Relaxed structures from a DFT study of WF6 adsorbed on α-cristobalite SiO2(101) with 4.9 single silanols per nm²

They can include metastable forms and reference structures, such as a clean host or a free molecule. Learned potentials proposed many of the starting structures, and made any amorphous part.

A slab (F6H16O64Si32W), relaxed in r2SCAN+rVV10 with the first 40 atoms held:
119
Lattice="12.8567 0 0 -2.0524 12.6918 0 0 0 29" pbc="T T F"
H 7.08 2.814 5
H 3.353 5.987 5
H -0.375 9.16 5
H 8.755 12.333 5
H 1.73 0.184 5.474
H 10.859 3.357 5.474
H 7.132 6.53 5.474
H 3.405 9.703 5.474
O 5.86 1.102 6.332
O 2.133 4.275 6.332
O 11.262 7.448 6.332
O 7.535 10.621 6.332
Si 6.589 2.542 6.355
Si 2.862 5.715 6.355
Si -0.866 8.888 6.355
Si 8.264 12.061 6.355
Si 2.254 0.294 6.843
O 9.267 0.518 6.773
Si 11.383 3.467 6.843
O 5.539 3.691 6.773
Si 7.656 6.64 6.843
O 1.812 6.864 6.773
Si 3.929 9.813 6.843
O 10.941 10.037 6.773
O 0 2.816 6.898
O 9.129 5.989 6.898
O 5.402 9.162 6.898
O 1.675 12.335 6.898
Si 5.232 0.017 7.345
O 2.383 1.84 7.29
Si 1.505 3.19 7.345
O 11.512 5.013 7.29
Si 10.634 6.363 7.345
O 7.785 8.186 7.29
Si 6.907 9.536 7.345
O 4.058 11.358 7.29
O 7.806 2.577 7.414
O 4.078 5.75 7.414
O 0.351 8.923 7.414
O 9.48 12.096 7.414
Si 9.106 1.718 7.854
O 10.407 2.675 7.864
Si 5.379 4.892 7.853
O 6.679 5.849 7.863
Si 1.652 8.065 7.853
O 2.952 9.022 7.863
Si 10.78 11.237 7.853
O -0.775 12.194 7.863
O 5.246 0.659 8.824
O 1.504 3.832 8.825
O 10.647 7.008 8.821
O 6.924 10.184 8.82
O 10.591 10.654 9.348
O 8.916 1.145 9.353
O 5.192 4.321 9.353
O 1.477 7.492 9.355
O 9.172 5.362 10.242
O 5.44 8.543 10.231
O 1.709 11.715 10.244
Si 4.561 0.432 10.262
O 0.033 2.196 10.263
Si 0.828 3.607 10.269
Si 9.959 6.778 10.256
Si 6.236 9.955 10.255
O 3.554 1.651 10.588
O -0.176 4.828 10.605
O 8.944 7.993 10.576
O 5.226 11.171 10.578
Si 9.374 1.366 10.893
Si 5.65 4.548 10.891
Si 1.929 7.724 10.895
Si 11.048 10.881 10.886
O 10.84 0.756 11.163
O 7.118 3.942 11.164
O 5.769 6.119 11.245
O 3.396 7.118 11.186
O 2.044 9.293 11.248
O -0.339 10.275 11.157
O -1.693 12.45 11.236
O 9.489 2.936 11.252
O 5.716 0.448 11.396
Si 12.389 1.136 11.392
O 1.995 3.626 11.389
Si 8.668 4.318 11.384
O 11.116 6.809 11.387
Si 4.95 7.501 11.38
O 7.391 9.972 11.389
Si 1.207 10.666 11.382
Si 3.319 2.769 11.739
Si -0.415 5.957 11.745
Si 8.715 9.107 11.733
Si 4.99 12.28 11.739
O 8.308 0.59 11.833
O 4.585 3.771 11.829
O 0.861 6.948 11.83
O 9.986 10.101 11.829
O 8.914 4.999 12.844
O 5.218 8.195 12.834
O 1.444 11.342 12.846
O -0.23 1.781 12.865
H 6.136 8.157 13.142
O 8.356 8.372 13.142
O 4.643 11.54 13.148
H 0.682 1.776 13.185
O 2.981 2.048 13.161
H 9.82 4.944 13.181
O -0.785 5.272 13.174
H 2.35 11.295 13.182
H 3.376 1.187 13.332
H 8.757 7.514 13.318
H 5.035 10.675 13.309
H -0.226 4.558 13.492
F 2.011 4.944 14.088
F 4.499 5.66 14.105
F 2.611 7.488 14.139
W 3.048 6.031 15.165
F 3.457 4.585 16.224
F 1.581 6.354 16.226
F 4.087 7.103 16.233

A slab (F6H16O64Si32W), relaxed in r2SCAN+rVV10 with the first 40 atoms held:
119
Lattice="12.8567 0 0 -2.0524 12.6918 0 0 0 29" pbc="T T F"
H 7.08 2.814 5
H 3.353 5.987 5
H -0.375 9.16 5
H 8.755 12.333 5
H 1.73 0.184 5.474
H 10.859 3.357 5.474
H 7.132 6.53 5.474
H 3.405 9.703 5.474
O 5.86 1.102 6.332
O 2.133 4.275 6.332
O 11.262 7.448 6.332
O 7.535 10.621 6.332
Si 6.589 2.542 6.355
Si 2.862 5.715 6.355
Si -0.866 8.888 6.355
Si 8.264 12.061 6.355
Si 2.254 0.294 6.843
O 9.267 0.518 6.773
Si 11.383 3.467 6.843
O 5.539 3.691 6.773
Si 7.656 6.64 6.843
O 1.812 6.864 6.773
Si 3.929 9.813 6.843
O 10.941 10.037 6.773
O 0 2.816 6.898
O 9.129 5.989 6.898
O 5.402 9.162 6.898
O 1.675 12.335 6.898
Si 5.232 0.017 7.345
O 2.383 1.84 7.29
Si 1.505 3.19 7.345
O 11.512 5.013 7.29
Si 10.634 6.363 7.345
O 7.785 8.186 7.29
Si 6.907 9.536 7.345
O 4.058 11.358 7.29
O 7.806 2.577 7.414
O 4.078 5.75 7.414
O 0.351 8.923 7.414
O 9.48 12.096 7.414
Si 9.107 1.719 7.853
O 10.407 2.676 7.863
Si 5.378 4.891 7.853
O 6.679 5.848 7.863
Si 1.651 8.065 7.854
O 2.952 9.021 7.863
Si 10.78 11.238 7.853
O -0.775 12.194 7.863
O 5.245 0.662 8.821
O 1.521 3.838 8.82
O 10.646 7.005 8.824
O 6.907 10.179 8.824
O 5.188 4.309 9.348
O 8.93 1.145 9.355
O 1.463 7.492 9.353
O 10.593 10.668 9.353
O 0.03 2.201 10.229
O 9.158 5.372 10.245
O 1.71 11.713 10.241
Si 4.554 0.434 10.255
Si 0.83 3.611 10.254
Si 9.959 6.78 10.262
O 5.43 8.544 10.257
Si 6.226 9.954 10.266
O 3.541 1.652 10.572
O -0.178 4.83 10.575
O 8.954 8.001 10.586
O 5.223 11.176 10.598
Si 9.378 1.379 10.896
Si 5.642 4.538 10.888
Si 1.915 7.716 10.894
Si 11.048 10.898 10.892
O 10.845 0.774 11.189
O 9.492 2.949 11.247
O 7.111 3.934 11.163
O 5.756 6.108 11.237
O 3.381 7.109 11.171
O -0.343 10.292 11.169
O -1.69 12.47 11.243
O 2.029 9.287 11.251
O 5.709 0.463 11.387
Si 12.398 1.159 11.38
O 1.983 3.626 11.389
Si 8.657 4.323 11.384
O 11.114 6.796 11.396
Si 4.932 7.487 11.391
O 7.39 9.972 11.388
Si 1.208 10.668 11.384
Si 3.308 2.762 11.731
Si -0.415 5.936 11.738
Si 8.717 9.117 11.738
Si 4.983 12.301 11.742
O 8.309 0.602 11.83
O 4.577 3.759 11.829
O 0.848 6.94 11.833
O 9.98 10.123 11.829
O -0.189 1.856 12.832
O 8.898 4.999 12.847
O 1.458 11.351 12.843
O 5.177 8.138 12.861
H 0.729 1.815 13.142
O 2.95 2.023 13.138
O -0.762 5.194 13.146
H 9.805 4.953 13.18
H 6.091 8.129 13.179
O 8.378 8.394 13.159
H 2.365 11.298 13.177
O 4.612 11.606 13.166
H 3.346 1.161 13.309
H -0.373 4.327 13.304
H 8.773 7.533 13.329
H 5.154 10.869 13.464
F 10.065 1.165 14.133
F 7.417 11.312 14.068
F 9.903 12.027 14.116
W 8.439 12.396 15.16
F 9.013 0.025 16.205
F 11.52 0.773 16.242
F 8.836 10.948 16.221

A slab (F6H16O64Si32W), relaxed in r2SCAN+rVV10 with the first 40 atoms held:
119
Lattice="12.8567 0 0 -2.0524 12.6918 0 0 0 29" pbc="T T F"
H 7.08 2.814 5
H 3.353 5.987 5
H -0.375 9.16 5
H 8.755 12.333 5
H 1.73 0.184 5.474
H 10.859 3.357 5.474
H 7.132 6.53 5.474
H 3.405 9.703 5.474
O 5.86 1.102 6.332
O 2.133 4.275 6.332
O 11.262 7.448 6.332
O 7.535 10.621 6.332
Si 6.589 2.542 6.355
Si 2.862 5.715 6.355
Si -0.866 8.888 6.355
Si 8.264 12.061 6.355
Si 2.254 0.294 6.843
O 9.267 0.518 6.773
Si 11.383 3.467 6.843
O 5.539 3.691 6.773
Si 7.656 6.64 6.843
O 1.812 6.864 6.773
Si 3.929 9.813 6.843
O 10.941 10.037 6.773
O 0 2.816 6.898
O 9.129 5.989 6.898
O 5.402 9.162 6.898
O 1.675 12.335 6.898
Si 5.232 0.017 7.345
O 2.383 1.84 7.29
Si 1.505 3.19 7.345
O 11.512 5.013 7.29
Si 10.634 6.363 7.345
O 7.785 8.186 7.29
Si 6.907 9.536 7.345
O 4.058 11.358 7.29
O 7.806 2.577 7.414
O 4.078 5.75 7.414
O 0.351 8.923 7.414
O 9.48 12.096 7.414
Si 10.774 11.236 7.849
Si 9.107 1.719 7.852
O 10.408 2.675 7.865
Si 5.379 4.895 7.857
O 6.682 5.848 7.862
Si 1.649 8.066 7.854
O 2.954 9.019 7.864
O -0.775 12.187 7.865
O 5.242 0.627 8.841
O 1.533 3.816 8.832
O 10.662 7.003 8.823
O 6.953 10.186 8.817
O 10.522 10.651 9.331
O 8.925 1.145 9.353
O 5.198 4.359 9.372
O 1.449 7.505 9.356
O 9.252 5.295 10.229
O 5.516 8.463 10.177
Si 6.293 9.883 10.247
Si 4.586 0.377 10.294
O 0.121 2.118 10.251
Si 0.884 3.546 10.281
Si 10.009 6.727 10.267
O 1.726 11.669 10.279
O -0.147 4.742 10.626
O 8.967 7.908 10.618
O 5.24 11.062 10.597
O 3.614 1.608 10.658
Si 9.424 1.334 10.884
Si 5.681 4.548 10.91
Si 1.933 7.69 10.89
Si 11.05 10.812 10.851
O -0.34 10.158 10.973
O 10.895 0.724 11.114
O 7.156 3.939 11.13
O 3.419 7.094 11.087
O 9.511 2.888 11.297
O 5.786 6.106 11.343
O 2.043 9.246 11.318
O -1.653 12.369 11.254
O 5.779 0.357 11.397
Si 12.449 1.069 11.378
O 2.043 3.574 11.408
Si 8.707 4.285 11.383
O 11.176 6.755 11.385
Si 4.954 7.486 11.35
O 7.435 9.91 11.385
Si 1.161 10.602 11.37
Si 5.064 12.222 11.7
O 8.377 0.512 11.815
Si 3.376 2.742 11.795
O 4.642 3.748 11.85
Si -0.37 5.883 11.756
O 0.91 6.868 11.835
Si 8.749 9.039 11.761
O 10.023 10.031 11.828
O -0.19 1.732 12.847
O 8.932 4.991 12.834
O 5.121 8.306 12.761
O 1.223 11.306 12.821
H 4.888 10.4 13.043
O 4.871 11.374 13.132
H 0.692 1.637 13.23
O 3.045 2.077 13.234
H 9.828 4.929 13.195
O -0.737 5.193 13.184
H 5.966 8.206 13.221
O 8.393 8.337 13.182
H 8.742 7.455 13.348
H -0.298 4.369 13.415
H 1.741 10.917 13.535
H 3.661 1.432 13.602
F 5.397 0.409 14.229
F 3.121 10.575 14.734
F 7.73 0.399 14.754
F 5.439 10.397 15.314
W 4.36 11.904 15.268
F 2.964 12.253 16.425
F 5.205 12.163 16.89

A slab (F6H16O64Si32W), relaxed in r2SCAN+rVV10 with the first 40 atoms held:
119
Lattice="12.8567 0 0 -2.0524 12.6918 0 0 0 29" pbc="T T F"
H 7.08 2.814 5
H 3.353 5.987 5
H -0.375 9.16 5
H 8.755 12.333 5
H 1.73 0.184 5.474
H 10.859 3.357 5.474
H 7.132 6.53 5.474
H 3.405 9.703 5.474
O 5.86 1.102 6.332
O 2.133 4.275 6.332
O 11.262 7.448 6.332
O 7.535 10.621 6.332
Si 6.589 2.542 6.355
Si 2.862 5.715 6.355
Si -0.866 8.888 6.355
Si 8.264 12.061 6.355
Si 2.254 0.294 6.843
O 9.267 0.518 6.773
Si 11.383 3.467 6.843
O 5.539 3.691 6.773
Si 7.656 6.64 6.843
O 1.812 6.864 6.773
Si 3.929 9.813 6.843
O 10.941 10.037 6.773
O 0 2.816 6.898
O 9.129 5.989 6.898
O 5.402 9.162 6.898
O 1.675 12.335 6.898
Si 5.232 0.017 7.345
O 2.383 1.84 7.29
Si 1.505 3.19 7.345
O 11.512 5.013 7.29
Si 10.634 6.363 7.345
O 7.785 8.186 7.29
Si 6.907 9.536 7.345
O 4.058 11.358 7.29
O 7.806 2.577 7.414
O 4.078 5.75 7.414
O 0.351 8.923 7.414
O 9.48 12.096 7.414
Si 9.107 1.719 7.854
O 10.407 2.676 7.863
Si 5.378 4.891 7.853
O 6.679 5.848 7.863
Si 1.651 8.064 7.854
O 2.952 9.021 7.863
Si 10.78 11.238 7.853
O -0.775 12.194 7.863
O 5.245 0.661 8.822
O 1.522 3.838 8.82
O 10.649 7.006 8.824
O 6.906 10.179 8.824
O 5.189 4.308 9.348
O 8.931 1.146 9.355
O 1.461 7.491 9.353
O 10.591 10.668 9.353
O 0.038 2.195 10.232
O 9.163 5.368 10.242
O 1.717 11.708 10.246
Si 4.558 0.432 10.258
Si 0.833 3.608 10.255
Si 9.963 6.777 10.261
O 5.43 8.542 10.257
Si 6.228 9.952 10.267
O 3.543 1.647 10.579
O -0.179 4.823 10.579
O 8.956 7.996 10.586
O 5.226 11.174 10.605
Si 9.382 1.378 10.896
Si 5.646 4.536 10.887
Si 1.917 7.712 10.894
Si 11.049 10.894 10.892
O 10.85 0.772 11.188
O 9.497 2.947 11.249
O 7.115 3.932 11.16
O 5.76 6.107 11.235
O 3.383 7.103 11.165
O -0.34 10.286 11.162
O -1.688 12.465 11.248
O 2.031 9.281 11.255
O 5.715 0.463 11.389
Si 12.403 1.155 11.382
O 1.989 3.627 11.388
Si 8.662 4.322 11.382
O 11.117 6.793 11.396
Si 4.932 7.484 11.389
O 7.394 9.966 11.387
Si 1.209 10.663 11.386
Si 3.312 2.763 11.734
Si -0.413 5.932 11.739
Si 8.72 9.112 11.739
Si 4.988 12.302 11.746
O 8.314 0.602 11.832
O 4.583 3.757 11.829
O 0.852 6.934 11.834
O 9.983 10.118 11.83
O -0.187 1.851 12.834
O 8.902 5 12.845
O 1.45 11.344 12.847
O 5.175 8.133 12.86
H 0.73 1.812 13.145
O 2.952 2.031 13.145
O -0.761 5.192 13.148
H 9.809 4.953 13.177
H 6.087 8.118 13.182
O 8.384 8.388 13.16
H 2.353 11.293 13.188
O 4.62 11.614 13.175
H 3.349 1.171 13.319
H -0.376 4.322 13.303
H 8.775 7.523 13.323
H 5.151 10.867 13.469
F 7.452 11.254 14.03
F 9.935 11.999 14.136
F 10.078 1.106 14.166
W 8.449 12.317 15.165
F 8.847 10.842 16.187
F 6.949 12.594 16.193
F 11.493 0.676 16.298
